Relaxed crystal structures

NiC2O4 (P21/c), relaxed in r2SCAN+U:
{"group": "P2_1/n", "cell": {"a": 5.692, "b": 4.982, "c": 5.307, "beta": 113.9}, "sites": [["Ni", "2a", 0, 0, 0], ["C", "4e", 0.0899, 0.1221, 0.5447], ["O", "4e", 0.1803, 0.2078, 0.3775], ["O", "4e", 0.1331, 0.2196, 0.7759]]}

MgNi4O5 (P63/mmc), relaxed in r2SCAN+U:
{"group": "P6_3/mmc", "cell": {"a": 2.957, "c": 24.288}, "sites": [["Mg", "2a", 0, 0, 0], ["Ni", "4f", "1/3", "2/3", 0.1986], ["Ni", "4f", "2/3", "1/3", 0.0991], ["O", "4f", "1/3", "2/3", 0.049], ["O", "4e", 0, 0, 0.149], ["O", "2d", "1/3", "2/3", 0.75]]}

MgNi3O4 (P63mc), relaxed in r2SCAN+U:
{"group": "P6_3mc", "cell": {"a": 2.95, "c": 19.739}, "sites": [["Mg", "2a", 0, 0, 0], ["Ni", "2b", "1/3", "2/3", 0.1219], ["Ni", "2b", "1/3", "2/3", 0.3773], ["Ni", "2b", "1/3", "2/3", 0.7523], ["O", "2a", 0, 0, 0.1813], ["O", "2a", 0, 0, 0.3145], ["O", "2b", "1/3", "2/3", 0.5582], ["O", "2b", "1/3", "2/3", 0.9375]]}

MgNi2O3 (R3m), relaxed in r2SCAN+U:
{"group": "R3m", "cell": {"a": 2.951, "c": 44.018}, "sites": [["Ni", "3a", 0, 0, 0], ["Ni", "3a", 0, 0, 0.0568], ["Ni", "3a", 0, 0, 0.9431], ["Ni", "3a", 0, 0, 0.7784], ["Mg", "3a", 0, 0, 0.4998], ["Mg", "3a", 0, 0, 0.2218], ["O", "3a", 0, 0, 0.695], ["O", "3a", 0, 0, 0.4175], ["O", "3a", 0, 0, 0.1394], ["O", "3a", 0, 0, 0.8608], ["O", "3a", 0, 0, 0.5822], ["O", "3a", 0, 0, 0.305]]}

MgNi2O3 (P4/mmm), relaxed in r2SCAN+U:
{"group": "P4/mmm", "cell": {"a": 4.187, "c": 12.549}, "sites": [["Mg", "1a", 0, 0, 0], ["Mg", "1c", 0.5, 0.5, 0], ["Mg", "2g", 0, 0, 0.3336], ["Ni", "2h", 0.5, 0.5, 0.3331], ["Ni", "4i", 0, 0.5, 0.167], ["Ni", "2e", 0, 0.5, 0.5], ["O", "2f", 0, 0.5, 0], ["O", "4i", 0, 0.5, 0.3334], ["O", "2g", 0, 0, 0.1669], ["O", "2h", 0.5, 0.5, 0.1668], ["O", "1b", 0, 0, 0.5], ["O", "1d", 0.5, 0.5, 0.5]]}
